Relaxed structures from a DFT study of these cases:
- an O vacancy with added 2 H near the interface of amorphous Al2O3 on bixbyite In2O3(001)
- an O vacancy near the interface of amorphous Al2O3 on bixbyite In2O3(001)

They can include metastable forms and reference structures, such as a clean host or a free molecule. Learned potentials proposed many of the starting structures, and made any amorphous part.

A periodic cell (Al44H2In48O137, charge +2), relaxed in r2SCAN:
231
Lattice="10.1571 0 0 0 10.1571 0 0 0 26.5713" pbc="T T T"
O 6.505 4.038 0.118
O 1.976 4.529 0.286
O 3.885 9.478 0.344
In 2.687 7.775 0.946
In 7.884 2.699 1.109
In 0.088 4.97 1.07
In 7.603 7.758 1.133
In 0.219 9.834 1.056
In 5.298 0.575 1.239
In 2.712 2.786 1.23
In 5.347 5.431 1.247
O 9.321 1.243 2.091
O 1.201 6.438 2.142
O 6.312 9.098 2.131
O 4.208 4.034 2.236
O 4.007 6.791 2.333
O 1.721 9.168 2.413
O 3.669 1.336 2.547
O 8.751 4.133 2.481
O 6.794 6.338 2.519
O 9.075 8.661 2.464
O 6.512 1.743 2.622
O 1.384 3.624 2.687
In 7.83 0.122 3.304
In 2.657 5.242 3.299
In 0.479 7.761 3.635
In 5.516 7.757 3.647
In 9.982 2.669 3.664
In 4.92 2.671 3.752
In 2.665 0.152 3.978
In 7.793 5.22 4.042
O 1.349 1.701 4.842
O 6.442 3.675 4.825
O 9.111 6.802 4.797
O 4.007 8.72 4.757
O 6.794 9.193 4.848
O 8.745 1.261 4.866
O 3.649 4.132 4.917
O 1.731 6.34 4.884
O 6.315 6.436 5.232
O 1.252 9.101 5.212
O 4.099 1.333 5.285
O 9.213 4.021 5.264
In 0.153 0.49 6.2
In 2.684 2.698 6.217
In 7.779 2.683 6.202
In 5.212 4.894 6.213
In 0.162 5.573 6.202
In 2.673 7.764 6.191
In 7.753 7.775 6.173
In 5.233 9.957 6.18
O 6.34 1.349 7.181
O 4.094 6.423 7.196
O 9.181 9.119 7.167
O 1.259 4.04 7.257
O 6.782 4.108 7.546
O 8.732 6.361 7.538
O 3.647 9.19 7.541
O 1.714 1.273 7.597
O 9.109 1.718 7.647
O 6.42 8.74 7.619
O 4.008 3.65 7.7
O 1.343 6.806 7.654
In 7.755 0.154 8.377
In 2.674 5.227 8.421
In 5.581 2.679 8.74
In 4.867 7.781 8.706
In 9.949 7.799 8.705
In 0.493 2.673 8.757
In 7.748 5.247 9.031
In 2.695 0.149 9.08
O 9.109 3.675 9.84
O 6.405 6.816 9.829
O 4.047 1.7 9.928
O 3.622 6.356 9.948
O 1.327 8.752 9.88
O 8.726 9.22 9.943
O 6.803 1.251 9.955
O 1.702 4.12 10.098
O 6.386 4.035 10.297
O 9.171 6.473 10.294
O 4.111 9.128 10.323
O 1.272 1.357 10.381
In 7.806 2.689 11.244
In 0.081 4.946 11.204
In 5.245 5.567 11.205
In 2.677 7.799 11.241
In 7.729 7.792 11.242
In 5.225 0.497 11.313
In 2.734 2.647 11.301
In 0.133 9.972 11.289
O 4.131 4.034 12.175
O 6.304 9.1 12.303
O 9.194 1.351 12.366
O 1.224 6.321 12.372
O 6.456 1.792 12.645
O 8.878 4.092 12.629
O 6.821 6.311 12.572
O 4.042 6.87 12.615
O 9.092 8.755 12.663
O 1.688 9.113 12.66
O 3.64 1.274 12.865
O 1.55 3.383 13.091
In 7.713 0.115 13.416
In 2.814 5.347 13.401
In 4.95 2.726 13.843
H 2.14 3.069 13.804
In 5.55 7.633 13.832
In 0.404 7.703 13.807
In 9.885 2.633 13.985
In 7.876 5.268 14.126
In 2.602 10.138 14.262
O 3.664 4.087 14.801
O 8.852 7.001 14.814
O 4.213 8.995 14.926
O 6.889 8.978 15.04
O 1.118 1.351 15.107
O 6.675 3.577 15.063
O 8.661 1.111 15.182
O 5.772 1.244 15.239
O 6.07 6.114 15.228
O 2.197 6.299 15.246
O 9.267 4.113 15.357
O 1.139 8.872 15.444
Al 7.239 2.033 15.79
Al 5.459 9.809 15.834
Al 8.03 8.016 16.007
Al 0.044 0.117 16.132
Al 6.051 4.746 16.302
Al 3.024 4.89 16.301
H 3.293 1.434 16.359
O 1.52 3.879 16.399
Al 1.67 7.252 16.707
Al 1.863 2.145 16.788
Al 10.128 4.743 16.759
O 9.148 9.045 16.925
O 4.614 4.102 17.102
O 0.067 6.486 17.15
O 7.486 4.831 17.409
O 7.083 7.534 17.384
O 7.276 2.044 17.536
O 5.636 9.806 17.543
O 0.636 1.06 17.556
O 2.802 6.073 17.659
O 1.45 8.472 18.033
O 9.743 3.908 18.352
Al 9.86 8.132 18.411
O 2.424 2.822 18.47
Al 7.99 3.39 18.482
Al 7.614 6.26 18.456
Al 4.164 3.201 18.567
Al 5.862 8.241 18.637
Al 6.475 0.792 18.709
O 4.133 7.963 18.963
Al 0.749 0.703 19.318
O 4.97 1.769 19.327
Al 1.081 3.605 19.405
Al 3.315 6.188 19.428
O 6.224 6.582 19.428
Al 2.605 8.706 19.364
O 8.925 6.931 19.472
O 6.787 9.407 19.631
O 9.72 9.539 19.615
O 6.901 3.921 19.726
O 4.278 4.554 19.669
O 2.452 0.263 19.754
O 7.702 1.474 19.976
O 0.304 2.195 20.199
O 1.873 4.905 20.266
O 2.096 7.331 20.319
Al 5.939 5.325 20.637
Al 8.218 9.844 20.678
Al 3.942 1.008 20.777
Al 6.515 2.577 20.934
O 4.295 6.265 21.222
Al 8.584 6.784 21.295
Al 3.713 4.232 21.449
O 3.112 2.477 21.508
Al 9.312 2.281 21.628
O 5.559 1.23 21.717
O 7.322 5.674 21.749
Al 1.67 6.175 21.677
O 5.464 3.942 21.805
O 7.905 8.375 21.805
O 3.747 9.501 21.764
O 9.168 0.545 22.018
O 10.064 6.117 22.032
O 7.79 2.958 22.101
Al 4.004 7.724 22.209
O 0.185 3.405 22.538
O 2.522 4.678 22.706
Al 1.862 2.86 22.846
O 1.494 0.976 22.932
O 2.415 7.361 22.877
Al 6.957 4.234 23.108
Al 2.938 10.155 23.2
Al 0.013 0.074 23.405
Al 9.969 4.962 23.438
Al 6.955 8.296 23.358
Al 5.741 1.188 23.475
O 5.233 7.747 23.497
O 0.12 8.57 23.953
O 6.915 10.028 23.977
O 4.115 0.933 24.108
O 6.182 2.732 24.159
O 8.442 4.663 24.188
O 6.133 5.396 24.172
O 7.964 7.369 24.439
O 1.695 3.148 24.622
O 0.876 5.876 24.579
Al 1.769 7.714 24.556
O 2.502 9.364 24.659
O 9.506 1.064 24.777
Al 4.847 6.369 24.898
Al 2.352 4.879 25.174
O 4.133 4.596 25.33
Al 7.496 5.79 25.279
Al 7.938 0.362 25.375
Al 9.458 7.776 25.398
O 3.151 6.82 25.456
Al 0.487 2.253 25.58
Al 5.291 3.274 25.578
Al 3.243 0.481 25.749
O 6.037 6.744 26.295
O 0.89 8.079 26.327
O 8.621 9.155 26.306
O 4.237 2.012 26.43
O 1.606 1.172 26.535
O 6.954 1.183 26.515
O 8.805 6.343 26.549
O 9.608 3.231 26.56

A periodic cell (Al44H2In48O137, charge +2), relaxed in r2SCAN:
231
Lattice="10.1571 0 0 0 10.1571 0 0 0 26.5713" pbc="T T T"
O 6.521 4.063 0.109
O 1.98 4.538 0.279
O 3.894 9.494 0.336
In 2.697 7.791 0.952
In 7.891 2.716 1.114
In 0.099 4.983 1.077
In 7.614 7.774 1.144
In 0.228 9.851 1.065
In 5.305 0.588 1.242
In 2.722 2.803 1.234
In 5.358 5.448 1.251
O 9.327 1.259 2.091
O 1.215 6.455 2.139
O 6.321 9.114 2.135
O 4.222 4.046 2.231
O 4.02 6.806 2.336
O 1.734 9.182 2.412
O 3.679 1.351 2.543
O 8.76 4.149 2.482
O 6.806 6.351 2.524
O 9.089 8.675 2.467
O 6.522 1.758 2.621
O 1.392 3.644 2.686
In 7.839 0.136 3.314
In 2.672 5.257 3.304
In 0.493 7.773 3.642
In 9.995 2.682 3.67
In 5.532 7.768 3.658
In 4.934 2.686 3.756
In 2.68 0.163 3.98
In 7.805 5.231 4.049
O 1.363 1.708 4.836
O 6.459 3.685 4.832
O 9.124 6.812 4.803
O 4.02 8.729 4.761
O 8.761 1.271 4.871
O 3.669 4.147 4.912
O 1.744 6.356 4.883
O 6.81 9.198 4.852
O 6.332 6.444 5.239
O 1.268 9.113 5.21
O 4.114 1.341 5.278
O 9.225 4.033 5.261
In 0.172 0.498 6.208
In 2.701 2.708 6.209
In 7.799 2.696 6.213
In 5.235 4.9 6.226
In 0.177 5.583 6.204
In 2.684 7.778 6.2
In 7.771 7.78 6.187
In 5.246 9.966 6.184
O 6.357 1.358 7.171
O 1.276 4.045 7.227
O 4.108 6.432 7.198
O 9.205 9.117 7.175
O 3.661 9.203 7.548
O 1.739 1.282 7.59
O 6.812 4.116 7.565
O 8.748 6.359 7.557
O 6.431 8.746 7.619
O 9.135 1.73 7.652
O 4.035 3.656 7.684
O 1.357 6.811 7.653
In 7.777 0.156 8.363
In 2.689 5.229 8.414
In 5.592 2.686 8.742
In 4.879 7.785 8.711
In 9.959 7.772 8.733
In 0.53 2.691 8.757
In 2.705 0.167 9.09
In 7.785 5.24 9.071
O 6.415 6.812 9.827
O 6.819 1.25 9.922
O 9.151 3.664 9.883
O 1.332 8.757 9.874
O 8.728 9.202 9.936
O 4.05 1.733 9.957
O 1.75 4.123 10.037
O 3.634 6.36 9.958
O 6.391 4.037 10.311
O 4.109 9.127 10.322
O 1.289 1.36 10.377
O 9.198 6.427 10.354
In 7.832 2.681 11.227
In 5.23 5.566 11.208
In 2.665 7.8 11.245
In 7.726 7.789 11.238
In 5.244 0.491 11.276
In 0.149 4.863 11.305
In 0.124 9.985 11.263
In 2.718 2.672 11.359
O 4.185 4.046 12.291
O 6.3 9.112 12.306
O 9.219 1.353 12.357
O 1.214 6.402 12.37
O 6.487 1.775 12.568
O 6.759 6.343 12.56
O 1.668 9.15 12.642
O 8.808 4.075 12.71
O 3.987 6.856 12.654
O 9.056 8.776 12.655
O 1.404 3.613 12.832
O 3.669 1.275 12.871
In 2.742 5.295 13.384
In 7.703 0.139 13.454
In 5.048 2.642 13.818
In 0.337 7.733 13.752
In 5.507 7.668 13.826
In 10.053 2.606 13.909
In 7.741 5.247 14.065
In 2.628 10.108 14.226
H 2.679 3.191 14.647
O 3.437 3.765 14.843
O 8.837 6.875 14.787
O 4.298 9.125 14.912
O 6.569 3.656 15.032
O 6.941 8.902 15.027
O 1.253 1.334 15.124
O 6.116 1.254 15.145
O 8.818 0.992 15.161
O 5.966 6.135 15.237
O 2.335 6.207 15.289
O 1.128 8.796 15.422
O 9.042 3.618 15.553
Al 7.578 2.246 15.737
Al 5.611 9.881 15.794
Al 8.055 7.929 15.999
Al 0.049 0.077 16.104
Al 6.043 4.795 16.342
O 1.418 3.834 16.38
Al 2.932 4.862 16.394
H 3.373 1.529 16.513
Al 1.583 7.156 16.705
Al 1.861 2.112 16.823
Al 9.968 4.58 16.783
O 9.158 8.986 16.922
O 0.004 6.33 17.032
O 4.555 4.163 17.07
O 7.495 4.816 17.422
O 7.092 7.507 17.39
O 7.291 2.074 17.476
O 5.666 9.826 17.512
O 0.638 1.017 17.558
O 2.686 6.019 17.74
O 1.391 8.394 18.033
O 9.703 3.872 18.441
O 2.39 2.874 18.48
Al 7.62 6.239 18.482
Al 9.809 8.202 18.454
Al 6.479 0.841 18.641
Al 4.142 3.221 18.552
Al 7.972 3.291 18.595
Al 5.875 8.268 18.618
O 4.132 7.96 18.914
Al 0.759 0.727 19.333
O 4.962 1.794 19.297
Al 2.596 8.693 19.317
Al 1.068 3.633 19.451
Al 3.296 6.191 19.453
O 6.247 6.636 19.462
O 8.94 6.949 19.476
O 6.798 9.48 19.613
O 9.706 9.586 19.638
O 2.459 0.253 19.719
O 6.86 3.994 19.732
O 4.264 4.569 19.665
O 7.712 1.613 19.883
O 0.333 2.197 20.244
O 1.875 4.915 20.324
O 2.112 7.357 20.341
Al 5.928 5.374 20.66
Al 8.205 9.867 20.691
Al 3.955 1.016 20.762
Al 6.5 2.636 20.931
O 4.295 6.29 21.221
Al 8.583 6.806 21.306
Al 3.703 4.242 21.45
O 3.117 2.481 21.504
O 5.587 1.252 21.693
Al 9.325 2.315 21.657
Al 1.672 6.202 21.704
O 5.454 3.971 21.815
O 7.321 5.703 21.767
O 7.897 8.399 21.8
O 3.756 9.531 21.761
O 9.129 0.58 22.023
O 10.063 6.143 22.044
O 7.795 2.999 22.083
Al 4.002 7.752 22.209
O 0.195 3.437 22.555
O 2.544 4.687 22.738
O 1.478 0.99 22.914
Al 1.871 2.874 22.857
O 2.42 7.386 22.89
Al 6.958 4.26 23.117
Al 2.931 0.026 23.192
Al 0 0.092 23.404
Al 6.952 8.314 23.365
Al 5.744 1.209 23.463
Al 9.966 4.989 23.454
O 5.232 7.769 23.494
O 0.118 8.591 23.949
O 6.914 10.048 23.975
O 4.113 0.965 24.089
O 6.188 2.752 24.15
O 8.441 4.681 24.196
O 6.135 5.421 24.176
O 7.966 7.386 24.439
O 1.708 3.145 24.63
O 0.886 5.89 24.581
Al 1.775 7.74 24.571
O 2.504 9.393 24.654
O 9.504 1.086 24.774
Al 4.848 6.388 24.907
Al 2.361 4.886 25.167
O 4.142 4.614 25.339
Al 7.495 5.807 25.293
Al 7.937 0.382 25.378
Al 9.458 7.798 25.402
O 3.158 6.843 25.462
Al 0.492 2.266 25.589
Al 5.302 3.29 25.579
Al 3.249 0.504 25.748
O 6.042 6.765 26.298
O 0.895 8.099 26.321
O 8.623 9.177 26.307
O 4.244 2.027 26.424
O 1.61 1.183 26.541
O 6.952 1.21 26.511
O 9.612 3.249 26.559
O 8.811 6.365 26.55

A periodic cell (Al44H2In48O137), relaxed in r2SCAN:
231
Lattice="10.1571 0 0 0 10.1571 0 0 0 26.5713" pbc="T T T"
O 6.523 4.063 0.079
O 1.964 4.513 0.244
O 3.889 9.465 0.317
In 2.679 7.772 0.952
In 7.879 2.702 1.11
In 0.097 4.958 1.082
In 7.615 7.758 1.143
In 0.216 9.836 1.063
In 5.29 0.568 1.241
In 2.711 2.794 1.228
In 5.358 5.438 1.254
O 9.314 1.249 2.062
O 1.21 6.449 2.112
O 6.315 9.099 2.11
O 4.215 4.028 2.199
O 4.015 6.791 2.312
O 9.084 8.667 2.445
O 1.729 9.172 2.383
O 3.664 1.338 2.517
O 8.741 4.142 2.457
O 6.803 6.342 2.503
O 6.508 1.748 2.595
O 1.367 3.649 2.653
In 7.829 0.128 3.311
In 2.665 5.251 3.302
In 0.484 7.763 3.637
In 4.923 2.678 3.748
In 9.98 2.678 3.667
In 5.519 7.764 3.656
In 2.667 0.157 3.972
In 7.794 5.226 4.045
O 3.999 8.729 4.728
O 8.747 1.272 4.844
O 1.353 1.704 4.797
O 6.448 3.68 4.802
O 9.106 6.812 4.771
O 6.79 9.196 4.828
O 3.66 4.14 4.876
O 1.731 6.358 4.854
O 4.103 1.337 5.249
O 9.211 4.03 5.232
O 6.319 6.44 5.209
O 1.248 9.113 5.18
In 0.157 0.496 6.201
In 2.686 2.704 6.196
In 7.78 2.697 6.207
In 5.221 4.903 6.215
In 0.159 5.584 6.193
In 2.671 7.783 6.19
In 7.755 7.781 6.181
In 5.229 9.969 6.184
O 6.337 1.362 7.165
O 1.264 4.045 7.175
O 4.1 6.444 7.167
O 9.182 9.121 7.152
O 6.795 4.122 7.535
O 8.731 6.358 7.523
O 3.646 9.21 7.518
O 1.718 1.283 7.552
O 9.11 1.73 7.622
O 4.02 3.661 7.644
O 1.34 6.817 7.617
O 6.417 8.748 7.6
In 7.753 0.166 8.371
In 2.679 5.241 8.385
In 0.498 2.707 8.727
In 5.566 2.695 8.736
In 4.866 7.794 8.71
In 9.947 7.786 8.712
In 2.686 0.17 9.07
In 7.77 5.245 9.052
O 6.407 6.818 9.822
O 1.319 8.766 9.838
O 6.791 1.259 9.948
O 4.025 1.732 9.915
O 9.12 3.677 9.851
O 3.629 6.365 9.934
O 8.709 9.222 9.926
O 1.721 4.149 9.966
O 1.257 1.38 10.332
O 6.363 4.047 10.285
O 9.186 6.458 10.313
O 4.096 9.131 10.307
In 7.79 2.71 11.228
In 5.225 5.58 11.21
In 2.645 7.784 11.223
In 7.713 7.794 11.228
In 0.115 10.009 11.235
In 5.203 0.512 11.29
In 2.689 2.705 11.29
In 0.144 4.915 11.254
O 4.149 4.047 12.206
O 6.263 9.119 12.318
O 9.217 1.384 12.392
O 1.182 6.438 12.418
O 8.74 4.143 12.62
O 6.771 6.366 12.599
O 9.038 8.793 12.636
O 1.679 9.168 12.575
O 6.473 1.805 12.66
O 1.358 3.664 12.721
O 3.967 6.837 12.658
O 3.667 1.311 12.821
In 7.71 0.146 13.386
In 2.7 5.274 13.391
In 4.96 2.769 13.799
In 9.961 2.791 13.838
In 5.476 7.668 13.812
In 0.354 7.838 13.786
In 2.608 0.028 14.128
In 7.867 5.328 14.107
H 2.2 2.623 14.668
O 3.563 4.015 14.833
O 8.876 7.019 14.888
O 1.602 1.897 14.973
O 4.176 9.065 14.951
O 6.692 3.632 15.088
O 6.878 9.027 15.06
O 0.91 9.377 15.191
O 8.762 1.184 15.255
O 5.806 1.301 15.265
O 6.065 6.179 15.279
O 9.305 4.13 15.368
O 2.277 6.346 15.377
Al 7.285 2.092 15.777
Al 5.449 9.866 15.828
Al 7.95 8.001 16.007
Al 9.962 0.142 16.205
Al 6.078 4.785 16.312
Al 3.082 4.898 16.323
O 1.551 3.964 16.584
H 3.422 1.563 16.703
Al 10.107 4.729 16.8
Al 1.942 2.219 16.888
Al 1.744 7.058 16.91
O 9.084 8.992 16.994
O 4.648 4.13 17.129
O 0.092 6.457 17.264
O 7.505 4.848 17.442
O 7.037 7.528 17.413
O 0.634 1.108 17.48
O 7.297 2.051 17.543
O 5.627 9.82 17.551
O 2.884 6.006 17.789
O 1.472 8.467 17.974
O 9.723 3.915 18.413
Al 9.868 8.101 18.41
Al 7.981 3.397 18.501
Al 7.59 6.273 18.488
O 2.413 2.82 18.601
Al 4.164 3.198 18.572
Al 5.853 8.26 18.637
Al 6.48 0.799 18.698
O 4.136 7.991 19.009
Al 0.757 0.733 19.276
O 4.984 1.776 19.351
Al 2.59 8.71 19.355
Al 1.064 3.63 19.459
Al 3.385 6.204 19.511
O 6.196 6.579 19.457
O 8.903 6.947 19.497
O 6.801 9.412 19.624
O 9.751 9.547 19.592
O 2.443 0.266 19.729
O 6.884 3.908 19.741
O 4.287 4.534 19.711
O 7.707 1.471 19.983
O 0.291 2.184 20.202
O 1.88 4.892 20.348
O 2.069 7.33 20.303
Al 5.935 5.299 20.651
Al 8.23 9.839 20.667
Al 3.938 1.005 20.775
Al 6.499 2.56 20.937
O 4.281 6.278 21.238
Al 8.569 6.784 21.312
O 3.105 2.459 21.53
Al 3.696 4.209 21.473
Al 9.296 2.268 21.623
O 5.552 1.214 21.724
O 7.32 5.66 21.749
Al 1.657 6.183 21.693
O 5.454 3.932 21.827
O 7.898 8.376 21.804
O 3.724 9.505 21.754
O 9.16 0.533 22.014
O 10.051 6.114 22.034
O 7.777 2.943 22.104
Al 3.997 7.74 22.224
O 0.175 3.406 22.517
O 2.536 4.667 22.757
O 1.474 0.97 22.919
Al 1.845 2.848 22.852
O 2.401 7.372 22.869
Al 6.944 4.217 23.118
Al 2.921 0.005 23.194
Al 0.001 0.066 23.407
Al 9.951 4.953 23.44
Al 6.953 8.296 23.364
Al 5.735 1.18 23.483
O 5.23 7.76 23.49
O 0.105 8.562 23.936
O 6.913 10.026 23.975
O 4.104 0.929 24.097
O 6.172 2.728 24.156
O 8.427 4.648 24.186
O 6.126 5.403 24.152
O 7.96 7.35 24.423
O 1.676 3.127 24.612
O 0.866 5.867 24.557
Al 1.756 7.713 24.562
O 2.49 9.365 24.646
O 9.497 1.065 24.766
Al 4.839 6.351 24.902
Al 2.351 4.868 25.137
O 4.132 4.582 25.312
Al 7.477 5.773 25.293
Al 7.934 0.364 25.378
O 3.144 6.807 25.424
Al 9.446 7.765 25.393
Al 0.478 2.247 25.588
Al 5.29 3.266 25.584
Al 3.235 0.48 25.748
O 6.027 6.74 26.276
O 0.887 8.066 26.296
O 8.615 9.151 26.287
O 4.232 2.007 26.412
O 1.603 1.163 26.519
O 6.936 1.2 26.49
O 9.594 3.235 26.539
O 8.798 6.342 26.536

A periodic cell (Al44H2In48O137), relaxed in r2SCAN:
231
Lattice="10.1571 0 0 0 10.1571 0 0 0 26.5713" pbc="T T T"
O 6.512 4.069 0.079
O 1.962 4.511 0.26
O 3.888 9.476 0.32
In 2.68 7.78 0.954
In 7.878 2.708 1.106
In 0.091 4.963 1.092
In 7.614 7.763 1.147
In 0.215 9.842 1.063
In 5.294 0.575 1.238
In 2.71 2.79 1.24
In 5.361 5.443 1.262
O 9.314 1.254 2.063
O 1.211 6.451 2.117
O 6.314 9.103 2.115
O 4.215 4.031 2.206
O 4.014 6.795 2.317
O 1.728 9.176 2.386
O 3.668 1.337 2.523
O 8.739 4.14 2.462
O 6.806 6.344 2.511
O 9.085 8.67 2.45
O 6.511 1.751 2.595
O 1.367 3.648 2.665
In 7.828 0.129 3.313
In 2.668 5.25 3.308
In 0.484 7.762 3.641
In 9.981 2.673 3.673
In 5.523 7.762 3.663
In 4.926 2.676 3.752
In 2.672 0.151 3.978
In 7.794 5.221 4.053
O 4.002 8.723 4.737
O 1.355 1.695 4.802
O 6.451 3.672 4.813
O 9.11 6.805 4.777
O 6.794 9.191 4.834
O 8.748 1.265 4.851
O 3.663 4.135 4.884
O 1.732 6.352 4.86
O 9.211 4.022 5.24
O 6.32 6.434 5.218
O 1.253 9.103 5.187
O 4.11 1.331 5.255
In 0.159 0.483 6.205
In 2.691 2.695 6.201
In 7.781 2.686 6.218
In 5.225 4.892 6.225
In 0.164 5.573 6.199
In 2.675 7.771 6.198
In 7.761 7.773 6.187
In 5.235 9.962 6.192
O 6.34 1.351 7.185
O 1.269 4.033 7.183
O 4.103 6.43 7.178
O 9.189 9.108 7.165
O 6.796 4.11 7.547
O 8.734 6.344 7.528
O 3.655 9.195 7.524
O 1.726 1.268 7.553
O 9.114 1.714 7.628
O 1.346 6.801 7.628
O 6.423 8.738 7.607
O 4.025 3.646 7.657
In 7.756 0.153 8.386
In 2.684 5.224 8.4
In 0.505 2.689 8.729
In 4.876 7.779 8.716
In 9.948 7.763 8.723
In 5.572 2.686 8.758
In 2.7 0.157 9.07
In 7.775 5.231 9.06
O 6.416 6.808 9.831
O 1.332 8.744 9.84
O 4.037 1.713 9.937
O 9.123 3.653 9.851
O 3.645 6.346 9.947
O 8.706 9.195 9.936
O 6.803 1.247 9.975
O 1.723 4.119 9.976
O 1.273 1.352 10.325
O 6.374 4.041 10.303
O 9.188 6.428 10.324
O 4.104 9.118 10.316
In 5.241 5.585 11.235
In 2.662 7.768 11.224
In 0.128 9.98 11.218
In 5.21 0.493 11.311
In 2.683 2.675 11.303
In 7.798 2.708 11.25
In 0.14 4.865 11.262
In 7.719 7.762 11.252
O 4.15 4.026 12.178
O 1.22 6.393 12.338
O 6.272 9.112 12.346
O 9.27 1.384 12.361
O 8.763 4.103 12.648
O 6.763 6.364 12.625
O 9.085 8.749 12.633
O 1.643 9.129 12.599
O 6.477 1.793 12.696
O 3.98 6.867 12.69
O 1.379 3.621 12.758
O 3.652 1.289 12.866
In 7.79 0.153 13.302
In 2.721 5.244 13.369
In 4.941 2.772 13.791
In 0.379 7.698 13.763
In 10.027 2.74 13.909
In 5.458 7.702 13.891
In 2.525 0.001 14.124
In 7.84 5.282 14.117
O 3.753 4.184 14.84
O 8.867 6.974 14.86
O 7.041 8.98 14.96
O 6.655 3.547 15.107
O 4.089 9.117 15.107
O 8.71 1.099 15.206
O 1.214 1.418 15.186
O 6.065 6.165 15.276
O 2.143 6.306 15.253
O 5.792 1.152 15.356
O 9.277 4.116 15.373
O 1.077 8.902 15.424
H 6.58 9.748 15.355
Al 7.275 2.01 15.793
Al 8.076 8 16.037
Al 0.007 0.149 16.114
Al 4.655 0.166 16.228
Al 6.004 4.747 16.274
Al 3.025 4.957 16.283
O 1.538 3.927 16.44
H 3.363 1.246 16.605
Al 10.135 4.798 16.737
Al 1.656 7.315 16.666
Al 1.784 2.191 16.798
O 9.146 9.063 16.972
O 4.606 4.093 17.14
O 0.068 6.533 17.195
O 7.45 4.879 17.405
O 7.055 7.603 17.392
O 0.608 1.078 17.573
O 7.307 2.044 17.563
O 5.515 9.876 17.646
O 2.817 6.128 17.653
O 1.465 8.516 18.029
O 9.735 3.944 18.337
Al 7.975 3.461 18.433
Al 7.583 6.311 18.441
Al 9.876 8.135 18.417
O 2.421 2.803 18.465
Al 4.155 3.226 18.594
Al 5.833 8.27 18.637
Al 6.502 0.815 18.747
O 4.117 7.985 19.008
Al 0.741 0.711 19.322
O 4.981 1.809 19.364
Al 1.06 3.618 19.385
Al 3.29 6.208 19.421
O 6.197 6.596 19.423
Al 2.586 8.722 19.386
O 8.899 6.949 19.475
O 6.819 9.403 19.611
O 9.741 9.534 19.646
O 6.895 3.912 19.721
O 4.258 4.578 19.684
O 2.451 0.285 19.759
O 7.7 1.452 20.04
O 0.29 2.208 20.187
O 1.847 4.921 20.236
O 2.059 7.341 20.316
Al 5.927 5.33 20.625
Al 8.226 9.838 20.692
Al 3.933 1.023 20.789
Al 6.496 2.581 20.938
O 4.274 6.274 21.234
Al 8.566 6.79 21.291
O 3.101 2.497 21.503
Al 3.706 4.254 21.457
Al 9.277 2.28 21.604
O 5.54 1.233 21.73
O 7.307 5.678 21.735
Al 1.649 6.181 21.674
O 5.451 3.951 21.8
O 7.89 8.378 21.811
O 3.731 9.506 21.759
O 9.167 0.548 22.026
O 10.044 6.118 22.024
O 7.768 2.966 22.106
Al 3.99 7.732 22.218
O 0.157 3.406 22.514
O 2.487 4.692 22.68
Al 1.834 2.866 22.825
O 1.491 0.981 22.914
O 2.395 7.374 22.871
Al 6.941 4.242 23.108
Al 2.927 0.002 23.199
Al 0.012 0.082 23.411
Al 9.951 4.959 23.433
Al 6.945 8.301 23.367
Al 5.735 1.192 23.486
O 5.22 7.766 23.495
O 0.102 8.575 23.941
O 6.913 10.036 23.974
O 4.108 0.93 24.103
O 6.163 2.746 24.149
O 8.424 4.667 24.181
O 6.122 5.416 24.152
O 7.952 7.364 24.434
O 1.676 3.155 24.593
O 0.864 5.875 24.56
Al 1.751 7.72 24.56
O 2.483 9.373 24.653
O 9.506 1.075 24.773
Al 4.832 6.365 24.9
Al 2.338 4.885 25.163
O 4.116 4.591 25.282
Al 7.474 5.784 25.293
Al 7.939 0.372 25.376
O 3.136 6.816 25.438
Al 9.443 7.776 25.396
Al 0.485 2.268 25.581
Al 5.279 3.281 25.576
Al 3.235 0.491 25.75
O 6.019 6.745 26.281
O 0.882 8.074 26.302
O 8.614 9.161 26.293
O 4.231 2.02 26.414
O 1.606 1.181 26.517
O 6.939 1.207 26.487
O 9.594 3.248 26.537
O 8.795 6.348 26.541
